Relaxed structures: KMgYN2

Hydrostatic pressure was applied to KMgYN2. The atoms and the lattice relaxed at each pressure.

KMgYN2 (P-4m2), at 1 GPa, relaxed in PBEsol (VASP):
{"group": "P-4m2", "cell": {"a": 4.088, "c": 6.191}, "sites": [["K", "1d", 0, 0, 0.5], ["Mg", "1a", 0, 0, 0], ["N", "2g", 0, 0.5, 0.1426], ["Y", "1b", 0.5, 0.5, 0]]}

KMgYN2 (P-4m2), at 2 GPa, relaxed in PBEsol (VASP):
{"group": "P-4m2", "cell": {"a": 4.07, "c": 6.104}, "sites": [["K", "1d", 0, 0, 0.5], ["Mg", "1a", 0, 0, 0], ["N", "2g", 0, 0.5, 0.1455], ["Y", "1b", 0.5, 0.5, 0]]}

KMgYN2 (P-4m2), at 3 GPa, relaxed in PBEsol (VASP):
{"group": "P-4m2", "cell": {"a": 4.053, "c": 6.027}, "sites": [["K", "1d", 0, 0, 0.5], ["Mg", "1a", 0, 0, 0], ["N", "2g", 0, 0.5, 0.1481], ["Y", "1b", 0.5, 0.5, 0]]}

KMgYN2 (P-4m2), at 4 GPa, relaxed in PBEsol (VASP):
{"group": "P-4m2", "cell": {"a": 4.038, "c": 5.957}, "sites": [["K", "1d", 0, 0, 0.5], ["Mg", "1a", 0, 0, 0], ["N", "2g", 0, 0.5, 0.1504], ["Y", "1b", 0.5, 0.5, 0]]}
